Relaxed surfaces of BeZn2Te3 (Imm2)

Miller indices refer to the conventional cell with roughly a = 4.2 Å, b = 12.7 Å, c = 6.0 Å. A slab's termination, or an adsorbate's site, needn't be the most stable one. Unless it was free, the lattice is the bulk crystal's, which may come from another functional.

A (010) slab (2 Be, 6 Te and 4 Zn atoms), relaxed in r2SCAN:
12
Lattice="4.209 0 0 0 5.9747 0 0 0 24.7185" pbc="T T F"
Te 2.105 1.628 7.016
Zn 0 0.329 7.689
Be 2.105 2.874 9.114
Te 0 4.233 9.228
Te 2.105 1.491 11.172
Zn 0 5.878 11.318
Zn 2.105 2.89 13.401
Te 0 4.478 13.547
Te 2.105 1.246 15.49
Be 0 5.861 15.604
Zn 2.105 3.316 17.029
Te 0 4.615 17.702

A (100) slab (5 Be, 15 Te and 10 Zn atoms), relaxed in r2SCAN:
30
Lattice="5.9747 0 0 0 12.6302 0 0 0 22.6781" pbc="T T F"
Te 4.55 1.958 6.918
Te 4.55 10.672 6.918
Te 4.306 6.315 7.079
Zn 5.64 4.183 7.633
Zn 5.64 8.447 7.633
Be 5.661 0 7.682
Zn 3.125 2.063 9.137
Zn 3.125 10.567 9.137
Te 1.693 4.293 9.226
Be 3.099 6.315 9.211
Te 1.693 8.337 9.226
Te 1.452 0 9.288
Be 0.083 0 11.339
Te 4.629 2 11.339
Zn 0.107 4.22 11.339
Te 4.433 6.315 11.339
Zn 0.107 8.41 11.339
Te 4.629 10.63 11.339
Te 1.452 0 13.39
Zn 3.125 2.063 13.541
Te 1.693 4.293 13.452
Be 3.099 6.315 13.468
Te 1.693 8.337 13.452
Zn 3.125 10.567 13.541
Be 5.661 0 14.996
Zn 5.64 4.183 15.045
Zn 5.64 8.447 15.045
Te 4.306 6.315 15.599
Te 4.55 1.958 15.76
Te 4.55 10.672 15.76

A (132) slab (5 Be, 15 Te and 10 Zn atoms), relaxed in r2SCAN with the first 6 atoms held:
30
Lattice="7.2961 0 0 0.0181 10.3228 0 0 0 22.907" pbc="T T F"
Te 4.925 4.375 11.347
Be 4.871 6.873 11.448
Zn 7.278 10.311 11.434
Zn 2.46 3.43 11.468
Te 7.182 7.683 11.46
Te 2.478 0.8 11.56
Te 0.117 7.892 7.04
Te 2.397 0.69 7.051
Te 5.071 4.141 7.142
Zn 2.768 3.14 7.738
Zn 5.275 6.638 7.74
Be 0.322 10.155 7.777
Zn 3.622 0.007 9.288
Te 6.11 0.968 9.261
Be 6.075 3.462 9.273
Te 1.098 4.273 9.35
Zn 1.164 6.918 9.256
Te 3.684 7.695 9.467
Te 3.681 7.808 13.435
Te 5.938 0.826 13.54
Zn 5.995 3.464 13.629
Be 3.659 10.297 13.585
Te 1.24 4.253 13.672
Zn 1.19 6.908 13.685
Be 2.777 3.145 15.106
Zn 5.167 6.634 15.198
Zn 0.354 10.071 15.165
Te 2.629 0.82 15.659
Te 4.785 4.169 15.866
Te 0.113 7.645 15.979
